Relaxed structures from a DFT study of interstitial C near the interface of SiO2 on 4H-SiC(1-100)

They can include metastable forms and reference structures, such as a clean host or a free molecule. Learned potentials proposed many of the starting structures, and made any amorphous part.

A periodic cell (C81H4O69Si112, charge +2), relaxed in r2SCAN:
266
Lattice="12.3112 0 0 0 10.0772 0 -0.1149 0.7693 25.09" pbc="T T T"
C 4.619 7.192 0.147
Si 7.639 5.168 0.182
Si 4.544 5.279 0.16
C 7.774 7.072 0.196
C 1.505 7.186 0.228
H 3.052 10.032 0.163
Si 10.767 5.146 0.337
Si 1.496 5.296 0.3
C 10.757 7.038 0.361
C 6.09 4.578 1.049
Si 6.178 7.775 1.038
Si 0 2.656 1.147
Si 6.113 2.695 1.125
Si 3.043 2.787 1.11
C 9.171 4.544 1.123
Si 3.071 7.765 1.113
C 6.184 9.658 1.149
Si 9.201 2.701 1.214
C 0.006 4.54 1.169
C 3.051 4.679 1.177
Si 9.229 7.762 1.182
Si 12.297 7.764 1.167
C 3.06 9.634 1.188
C 12.249 9.643 1.183
C 9.209 9.657 1.166
Si 1.514 0.199 2.022
Si 4.611 0.207 2.003
C 1.544 2.091 2.025
C 4.568 2.105 1.998
Si 7.683 0.193 2.071
Si 10.737 0.19 2.078
C 7.65 2.089 2.062
C 10.759 2.085 2.067
C 6.165 7.12 2.847
Si -0.013 5.205 2.934
Si 6.127 5.22 2.861
Si 9.198 5.216 2.901
Si 3.062 5.254 2.933
C -0.01 7.106 2.935
C 3.07 7.142 2.911
C 9.224 7.111 2.939
Si 1.528 2.711 3.801
Si 4.588 2.714 3.783
Si 7.669 2.71 3.815
Si 10.756 2.708 3.821
C 1.528 4.6 3.836
C 4.602 4.604 3.801
C 7.662 4.597 3.796
C 10.744 4.595 3.812
Si 7.682 7.739 3.793
Si 10.761 7.736 3.818
Si 1.529 7.751 3.804
Si 4.621 7.755 3.763
C 1.515 9.639 3.812
C 4.613 9.644 3.795
C 7.688 9.627 3.838
C 10.748 9.624 3.844
Si -0.021 0.19 4.695
Si 3.064 0.189 4.671
Si 6.145 0.192 4.683
Si 9.219 0.186 4.723
C -0.014 2.085 4.707
C 3.06 2.084 4.695
C 6.129 2.084 4.687
C 9.216 2.083 4.717
Si 1.519 5.229 5.599
Si 4.606 5.23 5.567
Si 7.678 5.229 5.57
Si 10.749 5.228 5.581
C 1.526 7.124 5.601
C 4.616 7.127 5.565
C 7.688 7.121 5.582
C 10.757 7.118 5.602
Si 6.145 2.71 6.444
Si -0.025 2.713 6.47
Si 3.058 2.71 6.454
Si 9.223 2.711 6.482
C -0.029 4.599 6.494
C 3.068 4.598 6.492
C 6.137 4.595 6.462
C 9.219 4.6 6.484
Si -0.022 7.742 6.477
Si 3.075 7.742 6.455
Si 6.155 7.744 6.45
Si 9.223 7.747 6.48
C -0.028 9.63 6.481
C 3.063 9.634 6.47
C 6.158 9.632 6.469
C 9.227 9.636 6.511
C 4.604 2.08 7.327
Si 1.503 10.27 7.318
Si 4.622 10.268 7.302
C 1.511 2.082 7.359
C 7.678 2.085 7.36
C 10.766 2.093 7.402
Si 7.687 10.269 7.369
Si 10.766 10.272 7.39
Si 6.148 5.223 8.22
C 6.17 7.115 8.233
Si 3.069 5.218 8.266
Si 9.223 5.235 8.255
Si 12.268 5.224 8.266
C -0.032 7.117 8.276
C 3.077 7.117 8.263
C 9.227 7.13 8.274
Si 1.49 2.703 9.118
Si 4.622 2.709 9.068
Si 7.686 2.714 9.118
C 1.503 4.584 9.147
C 7.673 4.601 9.107
Si 1.514 7.727 9.11
Si 4.651 7.716 9.102
C 1.484 9.622 9.119
C 4.643 9.608 9.096
Si 10.76 2.722 9.181
C 4.624 4.59 9.166
C 10.741 4.612 9.219
Si 7.692 7.755 9.151
Si 10.746 7.754 9.182
C 7.688 9.641 9.165
C 10.782 9.644 9.191
Si 3.069 10.263 9.766
C 3.069 2.037 9.927
C 6.124 2.08 9.974
C 9.212 2.084 10.034
Si 6.146 10.281 10.019
Si 9.237 10.278 10.046
C 0.002 2.11 10.127
Si -0.006 10.291 10.097
Si 7.671 5.247 10.848
Si 1.473 5.193 10.911
C 1.497 7.096 10.902
C 4.72 7.085 10.902
C 7.694 7.146 10.948
Si 4.69 5.178 10.973
Si 10.728 5.269 11.02
C 10.735 7.164 11.007
C 3.103 9.323 11.443
Si 3.064 2.682 11.634
Si 6.12 2.707 11.71
Si 3.121 7.435 11.675
Si 9.229 2.697 11.8
C 3.047 4.579 11.759
C 9.138 4.572 11.791
Si -0.018 7.766 11.836
C 6.151 9.694 11.816
C 9.255 9.689 11.838
Si -0.036 2.781 11.929
C 6.237 4.562 11.874
C -0.04 4.66 11.948
Si 6.201 7.805 11.862
Si 9.192 7.811 11.892
C 0.026 9.643 11.927
C 7.63 2.119 12.649
C 3.176 9.896 12.578
C 1.617 2.113 12.716
C 10.745 2.086 12.744
C 4.566 2.158 12.656
Si 7.724 10.326 12.689
Si 10.749 10.285 12.827
Si 1.347 10.363 13.007
Si 4.928 10.449 13.006
O 8.719 4.942 13.165
O 3.273 6.924 13.212
O -0.034 7.119 13.335
Si 2.979 5.33 13.482
O 6.384 7.513 13.487
O 8.979 7.548 13.519
Si 7.18 4.455 13.561
Si 0.072 5.517 13.651
H 10.67 2.492 13.764
O 7.325 2.833 13.899
O 2.137 2.619 13.967
Si 3.786 2.848 14.188
O 1.56 5.257 14.221
O 7.676 9.716 14.2
O 4.027 4.461 14.363
Si 7.675 8.081 14.372
O 10.82 9.774 14.375
H 5.126 10.079 14.412
O 1.435 9.875 14.51
O 11.356 5.104 14.809
O 6.649 5.127 14.888
O 4.165 2.096 15.529
O 2.748 7.812 15.737
Si 1.64 8.995 15.879
Si 11.13 9.396 15.944
O 7.608 7.807 15.954
O 0.136 8.44 16.11
Si 11.282 4.703 16.388
Si 6.072 5.2 16.407
O 5.033 6.455 16.415
O 10.974 3.114 16.453
O 9.867 8.71 16.619
O 11.502 0.64 16.762
Si 3.961 7.579 16.832
Si 4.152 2.871 16.972
O 5.439 3.819 16.962
O 2.183 10.053 16.974
O 2.91 3.896 17.075
O 0.401 4.961 17.14
O 10.057 5.475 17.077
O 4.587 9.086 17.085
O 7.362 5.309 17.316
Si 8.441 8.357 17.289
Si 11.666 2.052 17.466
O 0.907 2.451 17.675
Si 1.489 3.956 17.837
Si 3.573 10.162 17.834
O 4.118 1.608 17.982
O 7.706 9.643 17.983
Si 8.758 5.541 18.05
O 3.226 7.155 18.209
O 8.642 7.152 18.383
O 11.017 2.141 18.927
O 8.872 4.355 19.16
O 3.288 9.592 19.315
O 1.785 4.347 19.368
Si 7.994 10.201 19.523
Si 3.355 7.987 19.606
O 9.571 9.777 19.6
O 7.873 1.78 19.799
O 4.839 7.675 20.147
Si 8.552 3.235 20.335
O 11.688 8.144 20.329
Si 11.277 2.149 20.534
O 2.082 7.576 20.477
O 6.996 9.302 20.486
Si 10.663 9.36 20.722
Si 1.194 4.335 20.878
O 0.202 3.065 21.008
O 11.532 10.702 21.023
O 9.904 2.777 21.105
O 0.37 5.725 21.072
Si 0.598 7.332 21.07
Si 6.12 8.032 21.072
O 6.969 6.661 21.24
O 7.785 4.162 21.456
O 2.439 4.141 21.931
O 9.668 8.967 21.926
Si 7.82 5.631 22.172
O 9.261 6.409 22.366
O 5.488 8.311 22.526
O 0.608 7.904 22.569
Si 9.382 7.888 23.06
O 2.942 8.957 23.101
Si 2.755 4.505 23.476
Si 1.411 8.794 23.63
Si 4.479 8.923 23.602
O 4.106 5.415 23.744
O 7.317 5.461 23.718
O 0.785 10.312 23.677
O 4.978 10.486 23.726
O 7.658 0.902 23.845
O 10.508 0.876 23.874
O 1.471 5.421 23.896
O 8.004 8.242 23.896
H 10.716 5.488 24.022
O 10.658 8.137 24.038
Si 11.996 1.044 24.548
Si 6.182 1.117 24.536
Si 9.083 1.21 24.581
O 2.87 3.26 24.559
O 5.969 2.727 24.74
O -0.08 2.662 24.76
O 9.093 2.832 24.805

A periodic cell (C81H4O69Si112, charge +2), relaxed in r2SCAN:
266
Lattice="12.3112 0 0 0 10.0772 0 -0.1149 0.7693 25.09" pbc="T T T"
C 4.611 7.203 0.148
Si 7.628 5.178 0.182
Si 4.536 5.29 0.164
C 7.765 7.082 0.201
C 1.497 7.194 0.233
H 3.043 10.041 0.167
Si 10.757 5.156 0.341
Si 1.487 5.305 0.304
C 10.748 7.048 0.367
Si 6.168 7.785 1.042
Si 6.103 2.705 1.129
Si 12.302 2.665 1.15
Si 3.035 2.797 1.115
C 6.081 4.589 1.053
C 9.16 4.554 1.126
Si 3.063 7.775 1.116
Si 9.191 2.711 1.217
C -0.003 4.55 1.172
C 3.042 4.689 1.182
Si 9.219 7.772 1.189
Si 12.288 7.774 1.171
C 3.05 9.644 1.192
C 6.173 9.668 1.153
C 9.197 9.667 1.171
C 12.24 9.652 1.187
Si 1.504 0.209 2.026
Si 4.601 0.218 2.008
C 1.535 2.101 2.029
C 4.558 2.115 2.003
Si 7.67 0.203 2.076
Si 10.727 0.2 2.08
C 7.64 2.099 2.065
C 10.749 2.095 2.069
Si 6.117 5.231 2.865
Si 9.188 5.226 2.905
Si 12.29 5.216 2.939
Si 3.053 5.265 2.938
C 6.155 7.13 2.852
C 9.214 7.122 2.948
C 12.292 7.116 2.941
C 3.061 7.153 2.916
Si 1.519 2.722 3.804
Si 4.578 2.725 3.787
Si 7.658 2.721 3.817
Si 10.746 2.719 3.823
C 1.518 4.611 3.842
C 4.592 4.615 3.806
C 7.651 4.608 3.8
C 10.734 4.606 3.816
Si 7.67 7.749 3.801
Si 10.754 7.746 3.826
Si 1.52 7.762 3.811
Si 4.611 7.766 3.77
C 1.505 9.65 3.816
C 7.673 9.637 3.843
C 10.737 9.634 3.846
C 4.602 9.655 3.801
Si 3.054 0.2 4.678
Si 6.13 0.202 4.692
Si 9.206 0.196 4.721
Si 12.279 0.2 4.696
C 3.05 2.095 4.699
C 6.119 2.095 4.691
C 9.205 2.093 4.717
C 12.286 2.097 4.708
Si 1.511 5.241 5.606
Si 4.597 5.242 5.573
Si 7.666 5.24 5.574
Si 10.741 5.239 5.586
C 1.519 7.136 5.61
C 4.605 7.138 5.574
C 7.674 7.132 5.593
C 10.754 7.129 5.614
Si 6.134 2.72 6.446
Si 3.048 2.723 6.458
Si 9.211 2.72 6.481
Si 12.274 2.726 6.469
C 3.059 4.611 6.5
C 6.127 4.608 6.469
C 9.209 4.609 6.484
C 12.274 4.614 6.502
Si -0.023 7.754 6.493
Si 3.066 7.755 6.468
Si 6.141 7.756 6.465
Si 9.214 7.756 6.483
C 3.05 9.647 6.477
C 6.137 9.643 6.482
C 9.212 9.644 6.505
C 12.27 9.642 6.48
C 4.595 2.091 7.328
Si 1.487 10.28 7.316
Si 4.601 10.275 7.327
C 1.497 2.097 7.358
C 7.667 2.092 7.359
C 10.755 2.102 7.399
Si 7.674 10.276 7.367
Si 10.748 10.281 7.379
Si 6.138 5.242 8.227
Si 3.064 5.237 8.274
Si 9.214 5.241 8.255
Si 12.263 5.245 8.275
C -0.02 7.135 8.306
C 3.074 7.131 8.278
C 6.151 7.135 8.256
C 9.222 7.135 8.275
Si 1.471 2.741 9.108
Si 4.622 2.737 9.06
Si 7.673 2.719 9.117
C 7.664 4.605 9.105
Si 4.625 7.734 9.143
C 1.466 9.639 9.114
C 4.589 9.629 9.143
Si 10.748 2.73 9.175
C 1.495 4.618 9.16
C 4.622 4.611 9.172
C 10.734 4.618 9.216
Si 1.539 7.746 9.157
Si 7.688 7.757 9.153
Si 10.743 7.759 9.183
C 7.674 9.644 9.158
C 10.754 9.649 9.172
Si 3.016 10.354 9.768
C 3.056 2.112 9.891
C 6.111 2.083 9.974
C 9.202 2.088 10.028
Si 6.132 10.284 10.009
Si 9.219 10.284 10.037
C -0.007 2.116 10.119
Si -0.043 10.294 10.064
Si 7.668 5.231 10.849
Si 1.496 5.218 10.933
C 4.721 7.083 10.945
C 7.715 7.129 10.945
Si 4.688 5.172 10.989
Si 10.726 5.266 11.016
C 1.581 7.142 10.985
C 10.747 7.156 11.004
Si 3.065 2.666 11.624
C 2.763 9.904 11.582
Si 6.1 2.676 11.724
Si 9.222 2.698 11.793
C 3.055 4.542 11.772
C 9.137 4.568 11.79
Si -0.008 7.748 11.844
C 6.2 9.662 11.787
C 9.247 9.686 11.827
Si -0.038 2.789 11.918
C 6.23 4.538 11.88
C -0.039 4.666 11.939
Si 3.201 7.407 11.885
Si 6.236 7.778 11.857
Si 9.208 7.805 11.886
C 12.253 9.624 11.881
C 3.539 9.22 12.329
C 4.543 2.045 12.64
C 7.629 2.109 12.647
C 1.61 2.091 12.695
C 10.741 2.096 12.728
Si 7.735 10.324 12.691
Si 1.331 10.332 12.809
Si 10.729 10.302 12.813
Si 4.94 10.331 12.963
O 8.713 4.938 13.162
O 3.371 6.745 13.347
O -0.019 7.1 13.346
Si 2.983 5.184 13.527
O 6.415 7.507 13.486
O 9.011 7.552 13.515
Si 7.177 4.441 13.557
Si 0.071 5.493 13.652
H 10.665 2.495 13.751
O 7.326 2.82 13.898
O 2.135 2.504 13.976
Si 3.794 2.705 14.193
O 1.542 5.153 14.226
O 1.752 9.708 14.217
O 7.689 9.712 14.199
O 4.03 4.312 14.391
Si 7.705 8.075 14.369
O 10.842 9.833 14.369
H 5.079 10 14.385
O 11.35 5.091 14.811
O 6.651 5.115 14.883
O 4.192 1.995 15.549
O 2.799 7.749 15.733
Si 1.76 8.993 15.708
O 7.657 7.799 15.949
O 0.232 8.522 15.945
Si 11.178 9.41 15.92
O 11.012 3.085 16.45
Si 11.316 4.675 16.388
Si 6.105 5.152 16.413
O 5.062 6.396 16.449
O 9.945 8.66 16.595
O 11.518 0.614 16.808
Si 3.986 7.518 16.849
O 2.282 10.107 16.759
O 5.485 3.757 16.948
Si 4.193 2.814 16.972
O 2.949 3.837 17.091
O 0.447 4.925 17.12
O 10.106 5.447 17.1
O 4.615 9.023 17.103
O 7.408 5.271 17.302
Si 8.505 8.344 17.275
Si 11.686 2.036 17.49
O 0.928 2.421 17.713
Si 1.524 3.925 17.845
Si 3.582 10.136 17.762
O 4.166 1.558 17.992
O 7.768 9.637 17.961
Si 8.793 5.524 18.051
O 3.234 7.089 18.215
O 8.679 7.138 18.37
O 11.018 2.15 18.941
O 8.895 4.353 19.175
O 3.157 9.562 19.209
O 1.8 4.344 19.372
Si 8.018 10.2 19.508
Si 3.324 7.981 19.578
O 9.594 9.778 19.601
O 7.891 1.779 19.792
O 4.819 7.755 20.131
Si 8.56 3.235 20.344
O 11.69 8.143 20.338
Si 11.281 2.151 20.547
O 2.081 7.56 20.486
O 7.011 9.304 20.464
Si 10.673 9.363 20.734
Si 1.2 4.335 20.879
O 0.209 3.066 21.014
O 11.542 10.704 21.035
O 9.906 2.775 21.124
O 0.366 5.72 21.074
Si 0.596 7.326 21.079
Si 6.11 8.054 21.061
O 6.936 6.665 21.231
O 7.782 4.169 21.454
O 2.441 4.147 21.936
O 9.668 8.98 21.932
Si 7.8 5.643 22.164
O 9.238 6.427 22.357
O 5.485 8.335 22.519
O 0.606 7.902 22.576
Si 9.37 7.899 23.062
O 2.935 8.966 23.104
Si 2.749 4.513 23.481
Si 1.405 8.8 23.634
Si 4.474 8.934 23.6
O 4.1 5.425 23.75
O 7.304 5.474 23.715
O 0.774 10.316 23.68
O 4.967 10.499 23.73
O 7.648 0.912 23.849
O 10.498 0.883 23.881
O 1.464 5.428 23.901
O 7.995 8.256 23.901
H 10.702 5.5 24.024
O 10.647 8.142 24.042
Si 6.172 1.128 24.54
Si 11.987 1.051 24.552
Si 9.072 1.22 24.586
O 2.864 3.269 24.565
O 5.959 2.738 24.744
O -0.088 2.67 24.763
O 9.083 2.841 24.808

A periodic cell (C81H4O69Si112, charge +2), relaxed in r2SCAN:
266
Lattice="12.3112 0 0 0 10.0772 0 -0.1149 0.7693 25.09" pbc="T T T"
C 4.604 7.222 0.149
Si 7.621 5.195 0.187
Si 4.528 5.309 0.171
C 7.756 7.101 0.202
C 1.49 7.213 0.238
H 3.037 10.063 0.169
Si 1.481 5.324 0.31
Si 10.75 5.177 0.35
C 10.739 7.068 0.374
Si 6.159 7.806 1.046
Si 6.094 2.726 1.135
Si 3.028 2.818 1.127
C 6.073 4.61 1.061
C 9.152 4.576 1.135
Si 3.056 7.797 1.119
Si 9.183 2.732 1.222
Si 12.296 2.686 1.153
C 12.302 4.571 1.179
C 3.035 4.711 1.191
Si 9.208 7.794 1.192
Si 12.282 7.795 1.174
C 3.043 9.666 1.195
C 6.164 9.689 1.156
C 9.188 9.689 1.172
C 12.234 9.674 1.187
Si 1.497 0.232 2.029
Si 4.592 0.24 2.013
C 1.527 2.125 2.037
C 4.551 2.138 2.014
Si 7.661 0.225 2.079
Si 10.719 0.223 2.079
C 7.631 2.121 2.071
C 10.742 2.117 2.071
Si 9.179 5.25 2.914
Si 12.284 5.24 2.946
Si 3.046 5.29 2.947
Si 6.108 5.254 2.874
C 12.287 7.14 2.945
C 3.054 7.178 2.922
C 6.143 7.154 2.859
C 9.201 7.146 2.952
Si 1.51 2.749 3.813
Si 7.649 2.744 3.824
Si 10.739 2.743 3.826
Si 4.57 2.751 3.797
C 4.584 4.641 3.819
C 7.642 4.632 3.811
C 10.728 4.63 3.822
Si 1.515 7.789 3.816
Si 4.601 7.792 3.779
Si 7.657 7.773 3.808
Si 10.745 7.771 3.821
C 1.497 9.676 3.819
C 4.592 9.68 3.806
C 7.663 9.661 3.846
C 10.729 9.66 3.842
C 1.512 4.638 3.853
Si 3.045 0.229 4.684
Si 6.121 0.226 4.698
Si 9.2 0.221 4.717
Si 12.268 0.228 4.695
C 3.041 2.125 4.71
C 6.11 2.12 4.701
C 9.198 2.118 4.72
C 12.277 2.125 4.713
Si 1.506 5.27 5.619
Si 4.588 5.27 5.588
Si 7.657 5.264 5.586
Si 10.736 5.266 5.593
C 1.515 7.165 5.62
C 4.594 7.166 5.59
C 7.658 7.157 5.605
C 10.744 7.155 5.604
Si 6.123 2.746 6.458
Si 9.205 2.744 6.484
Si 3.039 2.757 6.47
Si 12.266 2.758 6.476
C 3.053 4.647 6.52
C 6.118 4.635 6.485
C 9.204 4.632 6.49
C 12.269 4.644 6.516
Si 3.06 7.791 6.484
Si 6.124 7.784 6.486
Si 9.208 7.781 6.474
Si 12.273 7.788 6.48
C 3.037 9.68 6.48
C 6.125 9.67 6.487
C 9.208 9.668 6.497
C 12.26 9.676 6.474
Si 4.585 0.225 7.335
Si 1.474 0.25 7.319
C 4.584 2.122 7.342
Si 10.739 0.232 7.378
C 1.487 2.145 7.367
C 7.661 2.114 7.361
C 10.745 2.13 7.404
Si 7.672 10.3 7.352
Si 6.126 5.263 8.248
Si 3.057 5.274 8.3
Si 9.214 5.26 8.26
Si 12.263 5.275 8.293
C 3.06 7.169 8.318
C 6.129 7.157 8.295
C 9.222 7.153 8.259
C 12.266 7.164 8.286
Si 7.668 2.738 9.119
Si 1.47 2.774 9.13
Si 4.596 2.757 9.082
C 7.662 4.621 9.109
Si 1.486 7.827 9.101
Si 7.701 7.772 9.132
C 1.442 9.695 9.087
C 4.578 9.656 9.135
C 7.686 9.658 9.136
Si 10.743 2.754 9.184
C 4.613 4.647 9.207
C 10.733 4.644 9.231
C 1.499 4.675 9.205
Si 4.608 7.773 9.208
Si 10.732 7.788 9.171
C 10.742 9.675 9.174
C 3.038 2.11 9.906
Si 2.986 10.319 9.855
Si 6.143 10.299 9.945
C 6.106 2.093 9.97
C 9.194 2.112 10.036
Si 9.21 10.309 10.043
C -0.019 2.147 10.124
Si 12.257 10.326 10.065
Si 7.679 5.218 10.856
C 7.793 7.121 10.911
Si 4.697 5.194 11.037
Si 1.541 5.296 10.99
Si 10.739 5.277 11.038
C 10.749 7.169 10.994
C 1.572 7.307 10.951
C 4.797 7.101 11.085
Si 3.019 2.68 11.623
C 2.883 9.551 11.567
Si 6.09 2.639 11.735
C 2.54 8.122 11.663
C 6.17 9.658 11.72
Si 9.215 2.707 11.808
C 3.08 4.569 11.819
C 9.143 4.577 11.811
Si 6.372 7.799 11.79
C 9.211 9.716 11.839
Si -0.026 2.792 11.935
C 6.228 4.511 11.891
Si 9.236 7.84 11.885
Si 12.232 7.824 11.853
C 12.237 9.666 11.888
C -0.005 4.697 11.959
Si 4.522 10.169 12.321
C 4.488 1.911 12.594
C 1.594 2.041 12.659
C 7.619 2.114 12.661
C 10.734 2.128 12.739
Si 3.912 7.524 12.671
Si 1.471 10.248 12.693
Si 7.658 10.341 12.695
Si 10.725 10.338 12.817
O 8.699 4.951 13.179
O 0.019 7.129 13.326
O 6.497 7.492 13.42
O 9.057 7.583 13.517
H 4.341 8.822 13.461
Si 7.162 4.439 13.562
Si 3.101 5.025 13.62
Si 0.137 5.525 13.657
H 10.656 2.524 13.763
O 3.944 6.398 13.765
O 7.308 2.821 13.911
O 2.093 2.405 13.988
Si 3.75 2.443 14.211
O 1.635 5.249 14.218
O 1.855 9.674 14.159
O 7.605 9.712 14.195
O 4.051 4.019 14.432
Si 7.737 8.086 14.363
O 10.807 9.857 14.374
O 11.434 5.117 14.83
O 6.607 5.131 14.867
O 4.195 1.773 15.574
O 2.807 7.73 15.717
Si 1.783 8.995 15.664
O 7.671 7.784 15.934
O 0.246 8.54 15.879
Si 11.18 9.409 15.905
O 11.062 3.069 16.426
Si 11.366 4.66 16.395
Si 6.098 5.092 16.409
O 5.04 6.321 16.514
O 9.964 8.631 16.588
O 11.514 0.591 16.827
O 2.291 10.081 16.751
Si 4.219 2.708 16.946
O 5.507 3.659 16.884
Si 3.966 7.465 16.864
O 2.974 3.736 17.075
O 0.497 4.888 17.134
O 10.136 5.41 17.104
O 4.61 8.961 17.121
O 7.424 5.206 17.27
Si 8.519 8.322 17.267
Si 11.694 2.018 17.492
O 0.936 2.379 17.751
Si 3.584 10.089 17.767
Si 1.564 3.872 17.857
O 4.194 1.497 18.02
Si 8.802 5.485 18.031
O 7.78 9.613 17.952
O 3.184 7.056 18.22
O 8.675 7.098 18.344
O 10.999 2.154 18.93
O 8.893 4.331 19.171
O 3.133 9.526 19.209
O 1.845 4.316 19.377
Si 8.02 10.18 19.502
Si 3.307 7.949 19.581
O 9.594 9.754 19.595
O 7.897 1.76 19.795
O 4.812 7.725 20.115
Si 8.562 3.221 20.348
O 11.688 8.125 20.348
O 7.003 9.285 20.449
Si 11.281 2.144 20.535
O 2.083 7.538 20.516
Si 10.674 9.353 20.732
Si 1.214 4.32 20.874
O 0.217 3.054 20.993
O 11.546 10.696 21.015
O 9.911 2.764 21.126
O 0.369 5.701 21.067
Si 0.591 7.309 21.093
Si 6.095 8.042 21.052
O 6.922 6.655 21.239
O 7.791 4.166 21.458
O 9.666 8.99 21.935
O 2.439 4.143 21.95
Si 7.798 5.641 22.169
O 9.229 6.439 22.359
O 5.463 8.345 22.502
O 0.597 7.895 22.587
Si 9.359 7.912 23.065
O 2.923 8.982 23.106
Si 2.745 4.524 23.492
Si 1.393 8.81 23.635
Si 4.464 8.948 23.595
O 7.305 5.479 23.723
O 0.757 10.325 23.675
O 4.964 10.511 23.728
O 4.093 5.439 23.758
O 7.639 0.934 23.851
O 10.489 0.906 23.882
O 1.46 5.441 23.908
O 7.979 8.27 23.899
H 10.693 5.519 24.034
O 10.632 8.16 24.048
Si 6.163 1.147 24.543
Si 11.98 1.069 24.552
Si 9.064 1.242 24.588
O 2.859 3.284 24.578
O -0.091 2.688 24.767
O 5.947 2.756 24.75
O 9.073 2.864 24.813
